Relaxed structures from a DFT study of Ni(tmeda)Cl2 adsorbed on Ni/Si-terminated NiSi(010) (axes b < a < c)

They can include metastable forms and reference structures, such as a clean host or a free molecule. Learned potentials proposed many of the starting structures, and made any amorphous part.

A slab (C6Cl2H16N2Ni61Si60), relaxed in rev-vdW-DF2 with the first 48 atoms held:
147
Lattice="15.2252 0 0 -4.7476 11.3801 0 0 0 25" pbc="T T F"
Ni 6.304 1.151 6
Ni 13.917 1.151 6
Ni 0.941 2.584 6
Ni 8.554 2.584 6
Si 3.21 2.788 6
Si 10.822 2.788 6
Si -1.292 3.429 6
Si 6.32 3.429 6
Ni 2.184 4.944 6
Ni 9.797 4.944 6
Ni 4.434 6.378 6
Ni 12.046 6.378 6
Si -0.91 6.582 6
Si 6.702 6.582 6
Si 2.2 7.222 6
Si 9.813 7.222 6
Ni -1.936 8.738 6
Ni 5.677 8.738 6
Ni 0.314 10.171 6
Ni 7.926 10.171 6
Si 2.582 10.375 6
Si 10.195 10.375 6
Si -1.92 11.015 6
Si 5.693 11.015 6
Si 4.785 0.365 7.682
Si 12.397 0.365 7.682
Si 0.283 1.005 7.682
Si 7.895 1.005 7.682
Ni 2.552 1.209 7.682
Ni 10.164 1.209 7.682
Ni 4.801 2.643 7.682
Ni 12.414 2.643 7.682
Si 0.665 4.158 7.682
Si 8.277 4.158 7.682
Si 3.775 4.798 7.682
Si 11.388 4.798 7.682
Ni -1.569 5.003 7.682
Ni 6.044 5.003 7.682
Ni 0.681 6.436 7.682
Ni 8.294 6.436 7.682
Si 4.157 7.952 7.682
Si 11.77 7.952 7.682
Si -0.345 8.592 7.682
Si 7.268 8.592 7.682
Ni 1.924 8.796 7.682
Ni 9.537 8.796 7.682
Ni -3.439 10.229 7.682
Ni 4.174 10.229 7.682
Ni 13.888 1.176 9.344
Si 3.172 2.819 9.333
Si 6.334 3.383 9.323
Ni 12.07 6.333 9.345
Si 6.633 6.613 9.287
Si 9.877 7.139 9.26
Ni 7.886 10.195 9.348
Si 10.146 10.453 9.274
Si -1.86 10.988 9.303
Ni 6.333 1.119 9.389
Ni 0.896 2.599 9.404
Ni 8.57 2.55 9.374
Si 10.832 2.745 9.38
Si -1.318 3.454 9.384
Ni 9.808 4.889 9.362
Ni 2.15 4.951 9.372
Ni 4.388 6.384 9.361
Si -0.897 6.549 9.38
Si 2.161 7.229 9.383
Ni -1.918 8.702 9.357
Ni 5.634 8.765 9.357
Ni 0.338 10.156 9.365
Si 2.608 10.349 9.389
Si 5.673 11.061 9.413
Ni 8.274 6.443 10.848
Ni 9.546 8.78 10.759
Ni -3.437 10.227 10.84
Ni 2.537 1.199 10.942
Ni 6.048 4.99 10.927
Si 7.286 8.535 10.947
Si 4.758 0.396 11.025
Si 0.266 0.941 11.041
Ni 4.778 2.666 10.986
Si 8.245 4.175 10.991
Si 3.781 4.786 11.028
Si 11.719 7.943 10.99
Si 12.501 0.371 11.108
Si 7.964 1.037 11.119
Ni 12.403 2.666 11.069
Si 0.636 4.171 11.109
Si 11.376 4.826 11.102
Ni -1.571 4.978 11.137
Ni 0.635 6.455 11.118
Si 4.169 7.954 11.085
Si -0.351 8.653 11.081
Ni 1.931 8.765 11.111
Ni 4.168 10.235 11.112
Ni 10.259 1.197 11.221
Ni 9.645 5.061 12.53
Ni 8.084 9.947 12.506
Ni 6.248 1.205 12.558
Ni 0.898 2.506 12.573
Ni 8.543 2.668 12.6
Ni 2.199 4.854 12.6
Ni 4.51 6.298 12.567
Si -1.119 6.785 12.579
Si 9.683 7.402 12.603
Ni 5.766 8.598 12.578
Ni -2.097 8.85 12.552
Ni 0.217 10.221 12.602
Si 10.384 10.189 12.648
Si 5.915 10.818 12.626
Ni 14.043 0.887 12.733
Si 3.176 2.779 12.657
Si 6.389 3.484 12.659
Si 6.816 6.539 12.661
Ni 11.848 6.478 12.677
Si 2.355 7.101 12.684
Si 2.454 10.502 12.662
Si -1.905 11.115 12.686
Si 10.815 2.998 12.825
Si -1.324 3.235 12.797
Cl 12.699 1.007 14.595
Ni 12.383 3.217 14.65
Cl 12.008 5.406 14.687
H 0.224 4.48 15.214
H 9.373 1.908 15.44
H 0.151 2.124 15.576
H 9.43 4.281 15.819
H -1.008 5.557 15.932
H 10.66 0.853 16.084
C -0.411 4.654 16.096
C 10.063 1.75 16.282
N -1.293 3.485 16.296
N 10.936 2.931 16.423
C -0.419 2.312 16.497
H 14.222 1.415 16.722
C 10.061 4.087 16.698
H 10.646 4.989 16.898
H 0.244 4.797 16.977
H 9.468 1.594 17.202
H 0.287 2.507 17.327
H 12.689 4.736 17.423
H 12.27 1.692 17.456
C 11.899 2.725 17.529
C 13.064 3.703 17.475
H 9.413 3.871 17.569
H 13.659 3.618 18.407
H 11.385 2.818 18.507

A slab (C6Cl2H16N2Ni61Si60), relaxed in rev-vdW-DF2 with the first 48 atoms held:
147
Lattice="15.2252 0 0 -4.7476 11.3801 0 0 0 25" pbc="T T F"
Ni 6.304 1.151 6
Ni 13.917 1.151 6
Ni 0.941 2.584 6
Ni 8.554 2.584 6
Si 3.21 2.788 6
Si 10.822 2.788 6
Si -1.292 3.429 6
Si 6.32 3.429 6
Ni 2.184 4.944 6
Ni 9.797 4.944 6
Ni 4.434 6.378 6
Ni 12.046 6.378 6
Si -0.91 6.582 6
Si 6.702 6.582 6
Si 2.2 7.222 6
Si 9.813 7.222 6
Ni -1.936 8.738 6
Ni 5.677 8.738 6
Ni 0.314 10.171 6
Ni 7.926 10.171 6
Si 2.582 10.375 6
Si 10.195 10.375 6
Si -1.92 11.015 6
Si 5.693 11.015 6
Si 4.785 0.365 7.682
Si 12.397 0.365 7.682
Si 0.283 1.005 7.682
Si 7.895 1.005 7.682
Ni 2.552 1.209 7.682
Ni 10.164 1.209 7.682
Ni 4.801 2.643 7.682
Ni 12.414 2.643 7.682
Si 0.665 4.158 7.682
Si 8.277 4.158 7.682
Si 3.775 4.798 7.682
Si 11.388 4.798 7.682
Ni -1.569 5.003 7.682
Ni 6.044 5.003 7.682
Ni 0.681 6.436 7.682
Ni 8.294 6.436 7.682
Si 4.157 7.952 7.682
Si 11.77 7.952 7.682
Si -0.345 8.592 7.682
Si 7.268 8.592 7.682
Ni 1.924 8.796 7.682
Ni 9.537 8.796 7.682
Ni -3.439 10.229 7.682
Ni 4.174 10.229 7.682
Ni 13.89 1.174 9.345
Si 3.174 2.815 9.336
Si 6.332 3.385 9.325
Ni 12.069 6.335 9.343
Si 6.636 6.611 9.289
Si 9.874 7.143 9.265
Ni 7.888 10.193 9.348
Si 10.149 10.448 9.28
Si -1.865 10.989 9.307
Ni 6.331 1.12 9.387
Ni 0.899 2.596 9.402
Ni 8.57 2.551 9.374
Si 10.832 2.748 9.38
Si -1.315 3.452 9.382
Ni 2.152 4.949 9.37
Ni 9.808 4.891 9.364
Ni 4.39 6.382 9.36
Si -0.898 6.551 9.377
Si 2.165 7.228 9.379
Ni -1.919 8.704 9.358
Ni 5.636 8.764 9.355
Ni 0.336 10.157 9.364
Si 2.605 10.351 9.386
Si 5.675 11.059 9.41
Ni 9.545 8.779 10.774
Ni 6.047 4.99 10.932
Ni 8.272 6.445 10.857
Si 7.283 8.537 10.95
Ni -3.438 10.225 10.854
Si 4.76 0.395 11.027
Si 0.264 0.943 11.045
Ni 2.536 1.198 10.951
Ni 4.777 2.665 10.992
Si 8.244 4.176 10.991
Si 3.78 4.787 11.031
Si 11.721 7.94 10.994
Si 12.494 0.372 11.104
Si 7.963 1.033 11.114
Ni 12.406 2.667 11.069
Si 0.639 4.171 11.104
Si 11.385 4.827 11.097
Ni -1.566 4.978 11.132
Ni 0.64 6.453 11.108
Si 4.169 7.954 11.082
Si -0.347 8.65 11.075
Ni 1.932 8.764 11.104
Ni 4.167 10.234 11.105
Ni 10.258 1.2 11.213
Ni 9.657 5.054 12.518
Ni 8.069 9.957 12.506
Ni 6.253 1.199 12.559
Ni 0.895 2.512 12.572
Ni 8.55 2.663 12.593
Ni 2.194 4.859 12.603
Ni 4.505 6.303 12.568
Si -1.104 6.776 12.581
Si 9.696 7.388 12.608
Ni 5.759 8.604 12.578
Ni -2.083 8.837 12.551
Ni 0.223 10.215 12.601
Si 10.366 10.196 12.649
Si 5.902 10.826 12.628
Ni 14.03 0.895 12.729
Si 3.172 2.784 12.657
Si 6.394 3.476 12.657
Si 6.807 6.546 12.662
Ni 11.858 6.472 12.678
Si 2.352 7.107 12.683
Si 2.46 10.497 12.662
Si -1.902 11.102 12.685
Si 10.823 3.002 12.821
Si -1.323 3.243 12.802
Cl 12.684 1.005 14.598
Ni 12.387 3.215 14.657
Cl 12.127 5.415 14.695
H 0.467 2.784 15.376
H 9.097 3.59 15.39
H 9.845 1.344 15.69
H -0.237 5.044 15.747
H -0.467 1.42 16.043
H 10.014 4.957 16.072
C -0.137 2.447 16.232
C 9.701 3.921 16.247
N 10.882 3.046 16.381
N -1.302 3.34 16.39
C 10.388 1.672 16.588
C -0.779 4.697 16.638
H 11.213 0.973 16.76
H -1.589 5.406 16.837
H 0.493 2.471 17.142
H 9.079 3.871 17.162
H 9.7 1.641 17.455
H 13.026 1.782 17.46
C 13.096 2.878 17.527
C 11.705 3.493 17.528
H 11.774 4.589 17.474
H -0.084 4.684 17.5
H 13.601 3.113 18.486
H 11.194 3.244 18.481

A slab (C6Cl2H16N2Ni61Si60, net moment 1.3 μB), relaxed in rev-vdW-DF2 with the first 48 atoms held:
147
Lattice="15.2252 0 0 -4.7476 11.3801 0 0 0 25" pbc="T T F"
Ni 6.304 1.151 6
Ni 13.917 1.151 6
Ni 0.941 2.584 6
Ni 8.554 2.584 6
Si 3.21 2.788 6
Si 10.822 2.788 6
Si -1.292 3.429 6
Si 6.32 3.429 6
Ni 2.184 4.944 6
Ni 9.797 4.944 6
Ni 4.434 6.378 6
Ni 12.046 6.378 6
Si -0.91 6.582 6
Si 6.702 6.582 6
Si 2.2 7.222 6
Si 9.813 7.222 6
Ni -1.936 8.738 6
Ni 5.677 8.738 6
Ni 0.314 10.171 6
Ni 7.926 10.171 6
Si 2.582 10.375 6
Si 10.195 10.375 6
Si -1.92 11.015 6
Si 5.693 11.015 6
Si 4.785 0.365 7.682
Si 12.397 0.365 7.682
Si 0.283 1.005 7.682
Si 7.895 1.005 7.682
Ni 2.552 1.209 7.682
Ni 10.164 1.209 7.682
Ni 4.801 2.643 7.682
Ni 12.414 2.643 7.682
Si 0.665 4.158 7.682
Si 8.277 4.158 7.682
Si 3.775 4.798 7.682
Si 11.388 4.798 7.682
Ni -1.569 5.003 7.682
Ni 6.044 5.003 7.682
Ni 0.681 6.436 7.682
Ni 8.294 6.436 7.682
Si 4.157 7.952 7.682
Si 11.77 7.952 7.682
Si -0.345 8.592 7.682
Si 7.268 8.592 7.682
Ni 1.924 8.796 7.682
Ni 9.537 8.796 7.682
Ni -3.439 10.229 7.682
Ni 4.174 10.229 7.682
Si 10.704 2.884 9.22
Si -1.173 3.317 9.211
Si -1.028 6.698 9.207
Si 2.322 7.123 9.217
Si 2.479 10.484 9.225
Si 5.796 10.894 9.234
Ni 13.968 1.058 9.361
Ni 6.225 1.198 9.383
Ni 1.005 2.512 9.399
Ni 8.464 2.621 9.37
Si 3.285 2.724 9.443
Si 6.239 3.48 9.44
Ni 2.239 4.863 9.375
Ni 9.717 4.979 9.392
Ni 4.485 6.314 9.373
Ni 11.957 6.421 9.364
Si 6.754 6.501 9.413
Si 9.737 7.263 9.423
Ni 5.728 8.628 9.432
Ni -2.017 8.789 9.381
Ni 7.975 10.091 9.384
Ni 0.227 10.227 9.374
Si 10.249 10.29 9.43
Si -1.998 11.069 9.428
Ni 10.18 1.185 10.694
Ni 12.408 2.644 10.664
Ni -1.557 4.994 10.657
Ni 0.658 6.47 10.658
Ni 1.934 8.789 10.665
Ni 4.146 10.228 10.719
Si 12.336 0.388 10.936
Si 7.934 0.948 10.93
Si 0.576 4.216 10.913
Si 11.44 4.724 10.919
Si -0.31 8.545 10.934
Si 4.057 7.935 11.011
Si 4.849 0.37 11.198
Si 0.243 1.048 11.178
Ni 2.557 1.145 11.245
Si 8.275 4.103 11.2
Si 3.771 4.954 11.196
Ni 6.075 4.961 11.238
Ni 8.248 6.422 11.19
Si 11.855 7.921 11.185
Si 7.266 8.621 11.213
Ni 9.557 8.721 11.249
Ni -3.504 10.225 11.243
Ni 4.757 2.69 11.282
Ni 13.6 1.398 12.549
Ni 8.791 2.294 12.548
Si 2.831 3.092 12.533
Ni 1.814 5.227 12.524
Ni 12.34 6.059 12.549
Ni 5.405 8.945 12.526
Ni 6.499 0.966 12.607
Si 11.134 2.594 12.59
Ni 0.629 2.772 12.59
Si -1.508 3.746 12.623
Ni 9.991 4.654 12.569
Si -0.57 6.414 12.633
Si 10.118 6.88 12.627
Si 1.957 7.58 12.624
Ni -1.723 8.457 12.632
Ni 0.595 9.887 12.552
Ni 7.651 10.341 12.626
Si 5.505 11.289 12.636
Si 6.363 6.79 12.694
Si 2.888 10.306 12.658
Si 9.869 10.623 12.678
Si -1.645 10.696 12.664
Ni 4.082 6.56 12.819
Si 6.55 3.234 12.902
H 4.816 1.281 14.483
Cl 7.272 6.337 14.666
Cl 4.196 5.278 14.768
H 3.498 2.368 15.02
H 8.937 2.495 15.045
H 9.376 4.222 15.037
Ni 6.22 4.166 15.089
C 4.327 1.732 15.36
H 6.857 1.265 15.574
C 9.113 3.373 15.685
H 3.924 0.924 16
N 5.296 2.55 16.107
H 9.961 3.163 16.366
N 7.891 3.693 16.447
C 6.437 1.693 16.5
H 8.601 5.656 16.791
H 3.708 3.653 16.935
H 6.089 0.853 17.134
C 7.476 2.505 17.243
C 4.601 3.121 17.283
C 8.191 4.816 17.362
H 8.353 1.877 17.479
H 5.237 3.841 17.811
H 7.274 5.149 17.867
H 4.302 2.318 17.983
H 8.934 4.508 18.121
H 7.067 2.854 18.201

A slab (C6Cl2H16N2Ni61Si60), relaxed in rev-vdW-DF2 with the first 48 atoms held:
147
Lattice="15.2252 0 0 -4.7476 11.3801 0 0 0 25" pbc="T T F"
Ni 6.304 1.151 6
Ni 13.917 1.151 6
Ni 0.941 2.584 6
Ni 8.554 2.584 6
Si 3.21 2.788 6
Si 10.822 2.788 6
Si -1.292 3.429 6
Si 6.32 3.429 6
Ni 2.184 4.944 6
Ni 9.797 4.944 6
Ni 4.434 6.378 6
Ni 12.046 6.378 6
Si -0.91 6.582 6
Si 6.702 6.582 6
Si 2.2 7.222 6
Si 9.813 7.222 6
Ni -1.936 8.738 6
Ni 5.677 8.738 6
Ni 0.314 10.171 6
Ni 7.926 10.171 6
Si 2.582 10.375 6
Si 10.195 10.375 6
Si -1.92 11.015 6
Si 5.693 11.015 6
Si 4.785 0.365 7.682
Si 12.397 0.365 7.682
Si 0.283 1.005 7.682
Si 7.895 1.005 7.682
Ni 2.552 1.209 7.682
Ni 10.164 1.209 7.682
Ni 4.801 2.643 7.682
Ni 12.414 2.643 7.682
Si 0.665 4.158 7.682
Si 8.277 4.158 7.682
Si 3.775 4.798 7.682
Si 11.388 4.798 7.682
Ni -1.569 5.003 7.682
Ni 6.044 5.003 7.682
Ni 0.681 6.436 7.682
Ni 8.294 6.436 7.682
Si 4.157 7.952 7.682
Si 11.77 7.952 7.682
Si -0.345 8.592 7.682
Si 7.268 8.592 7.682
Ni 1.924 8.796 7.682
Ni 9.537 8.796 7.682
Ni -3.439 10.229 7.682
Ni 4.174 10.229 7.682
Ni 6.314 1.127 9.344
Si 3.175 2.845 9.302
Si 6.361 3.4 9.312
Si 6.662 6.609 9.311
Si 9.855 7.186 9.316
Si 10.159 10.385 9.318
Si -1.881 10.95 9.294
Ni 13.887 1.161 9.37
Ni 0.904 2.609 9.384
Ni 8.57 2.563 9.361
Si 10.843 2.774 9.389
Si -1.326 3.435 9.37
Ni 9.812 4.918 9.364
Ni 2.158 4.963 9.365
Ni 4.402 6.39 9.361
Ni 12.066 6.353 9.366
Si -0.884 6.565 9.388
Si 2.161 7.236 9.391
Ni -1.926 8.687 9.364
Ni 5.647 8.743 9.364
Ni 0.32 10.13 9.374
Ni 7.894 10.178 9.353
Si 2.585 10.346 9.38
Si 5.663 11.018 9.373
Ni 2.577 1.204 10.844
Ni 4.8 2.663 10.916
Ni 6.069 4.995 10.941
Ni 8.28 6.437 10.926
Ni 9.547 8.771 10.94
Ni -3.437 10.218 10.935
Si 4.774 0.399 10.984
Si 0.319 0.941 10.97
Si 8.26 4.166 11.011
Si 3.806 4.783 11.012
Si 7.285 8.571 11.007
Si 12.38 0.376 11.061
Si 7.881 1.018 11.073
Ni 10.158 1.186 11.083
Si 0.694 4.186 11.101
Si 11.385 4.848 11.111
Ni -1.555 4.985 11.087
Si 11.768 7.947 11.053
Si 4.165 7.956 11.086
Si -0.382 8.605 11.142
Ni 1.919 8.762 11.123
Ni 4.136 10.238 11.098
Ni 12.374 2.674 11.152
Ni 0.648 6.451 11.154
Ni 13.962 1.031 12.538
Ni 1.034 2.447 12.486
Ni 7.969 10.103 12.549
Ni 6.203 1.205 12.579
Ni 8.439 2.607 12.596
Si -1.118 3.267 12.606
Ni 2.257 4.829 12.606
Ni 9.681 4.968 12.598
Ni 4.509 6.288 12.575
Ni 5.719 8.661 12.587
Ni 0.225 10.251 12.574
Si 10.239 10.375 12.641
Si -1.905 11.146 12.619
Si 3.291 2.758 12.662
Si 10.665 2.889 12.683
Si 6.312 3.489 12.671
Ni 11.905 6.414 12.684
Si 6.775 6.611 12.673
Si -1.065 6.684 12.715
Si 2.362 7.084 12.682
Si 9.752 7.247 12.655
Ni -2.046 8.835 12.667
Si 2.458 10.507 12.679
Si 5.81 10.916 12.68
Cl -1.424 4.145 14.627
Ni -1.848 6.34 14.823
Cl -2.617 8.462 14.877
H 1.019 7.888 15.209
H 1.247 5.519 15.451
H 10.551 4.72 15.687
H -0.298 8.769 16.029
C 0.428 7.954 16.134
H 10.406 7.06 16.231
H 11.914 3.739 16.278
C 0.742 5.608 16.425
N -0.275 6.674 16.354
C 11.267 4.591 16.51
H 0.286 4.64 16.66
N 12.063 5.826 16.657
C 11.124 6.896 17.045
H 1.116 8.171 16.975
H 1.496 5.849 17.199
H 11.648 7.84 17.225
H 10.709 4.375 17.442
H -1.66 4.662 17.541
C -1.055 6.739 17.612
C -2.118 5.652 17.69
H -1.528 7.731 17.654
H 10.578 6.603 17.962
H -0.378 6.663 18.487
H 12.655 5.649 18.703

A slab (C6Cl2H16N2Ni61Si60), relaxed in rev-vdW-DF2 with the first 48 atoms held:
147
Lattice="15.2252 0 0 -4.7476 11.3801 0 0 0 25" pbc="T T F"
Ni 6.304 1.151 6
Ni 13.917 1.151 6
Ni 0.941 2.584 6
Ni 8.554 2.584 6
Si 3.21 2.788 6
Si 10.822 2.788 6
Si -1.292 3.429 6
Si 6.32 3.429 6
Ni 2.184 4.944 6
Ni 9.797 4.944 6
Ni 4.434 6.378 6
Ni 12.046 6.378 6
Si -0.91 6.582 6
Si 6.702 6.582 6
Si 2.2 7.222 6
Si 9.813 7.222 6
Ni -1.936 8.738 6
Ni 5.677 8.738 6
Ni 0.314 10.171 6
Ni 7.926 10.171 6
Si 2.582 10.375 6
Si 10.195 10.375 6
Si -1.92 11.015 6
Si 5.693 11.015 6
Si 4.785 0.365 7.682
Si 12.397 0.365 7.682
Si 0.283 1.005 7.682
Si 7.895 1.005 7.682
Ni 2.552 1.209 7.682
Ni 10.164 1.209 7.682
Ni 4.801 2.643 7.682
Ni 12.414 2.643 7.682
Si 0.665 4.158 7.682
Si 8.277 4.158 7.682
Si 3.775 4.798 7.682
Si 11.388 4.798 7.682
Ni -1.569 5.003 7.682
Ni 6.044 5.003 7.682
Ni 0.681 6.436 7.682
Ni 8.294 6.436 7.682
Si 4.157 7.952 7.682
Si 11.77 7.952 7.682
Si -0.345 8.592 7.682
Si 7.268 8.592 7.682
Ni 1.924 8.796 7.682
Ni 9.537 8.796 7.682
Ni -3.439 10.229 7.682
Ni 4.174 10.229 7.682
Si 10.796 2.79 9.331
Si -1.275 3.374 9.313
Ni 2.189 4.918 9.348
Si -0.952 6.616 9.312
Si 2.237 7.188 9.307
Ni 5.681 8.723 9.348
Si 2.541 10.401 9.328
Si 5.722 11.001 9.331
Ni 13.928 1.112 9.394
Ni 6.282 1.153 9.37
Ni 0.952 2.557 9.355
Ni 8.534 2.589 9.358
Si 3.218 2.77 9.367
Si 6.305 3.424 9.363
Ni 9.773 4.945 9.365
Ni 4.448 6.358 9.352
Ni 12.02 6.383 9.364
Si 6.715 6.574 9.371
Si 9.81 7.211 9.352
Ni -1.964 8.748 9.357
Ni 0.271 10.176 9.408
Ni 7.941 10.162 9.354
Si 10.23 10.378 9.377
Si -1.943 11.015 9.37
Ni -1.569 4.973 10.91
Ni 0.668 6.436 10.913
Ni 1.923 8.766 10.928
Ni 4.169 10.239 10.945
Si 7.928 1.002 11.026
Ni 10.188 1.201 10.999
Ni 12.394 2.635 10.985
Si 0.628 4.173 10.995
Si 11.4 4.768 11
Ni 6.047 4.978 11.05
Si 4.125 7.971 11.005
Si 7.277 8.613 11.045
Ni 9.56 8.796 10.987
Si 12.375 0.344 11.053
Si 4.795 0.386 11.104
Si 0.321 0.994 11.086
Ni 2.579 1.184 11.074
Ni 4.773 2.66 11.086
Si 8.281 4.186 11.066
Si 3.774 4.838 11.055
Ni 8.283 6.478 11.087
Si 11.799 7.983 11.085
Si -0.387 8.53 11.06
Ni -3.437 10.258 11.158
Ni 13.877 1.14 12.533
Ni 12.06 6.294 12.519
Ni 0.391 10.058 12.502
Ni 6.355 1.084 12.591
Ni 0.839 2.627 12.57
Ni 8.584 2.557 12.573
Si 3.062 2.95 12.596
Ni 2.081 5.008 12.552
Ni 9.815 4.964 12.558
Ni 4.349 6.407 12.581
Si -0.872 6.489 12.629
Si 6.586 6.678 12.615
Ni 5.601 8.74 12.561
Ni 7.848 10.119 12.634
Si 2.628 10.39 12.649
Si 10.827 2.897 12.678
Si 6.433 3.349 12.67
Si -1.302 3.446 12.658
Si 2.215 7.281 12.66
Si 9.893 7.274 12.741
Si 10.083 10.398 12.74
Si -1.742 10.874 12.718
Si 5.707 11 12.662
Ni -1.904 8.576 12.764
Ni 9.729 8.891 14.37
Cl 2.884 0.467 14.62
Cl -3.131 8.613 14.752
H 13.276 0.652 14.903
H 9.814 5.577 15.064
H 7.647 6.332 15.063
H 7.278 10.859 15.395
H 0.321 0.328 15.469
H 7.155 7.91 15.7
C 8.203 11.359 15.712
H 11.101 6.443 15.945
C 7.8 7.043 15.887
N 9.227 7.429 15.917
C 10.034 6.19 15.952
N 9.258 10.362 15.98
C 10.491 11.101 16.328
H 12.756 0.587 16.618
H -3.918 10.41 16.562
H 7.508 6.55 16.834
H 9.788 5.603 16.857
C 9.534 8.202 17.144
H 7.74 9.387 17.059
C 8.826 9.535 17.133
H 15.049 0.387 17.192
H 10.625 8.338 17.185
H 9.231 7.622 18.039
H 9.014 10.076 18.08
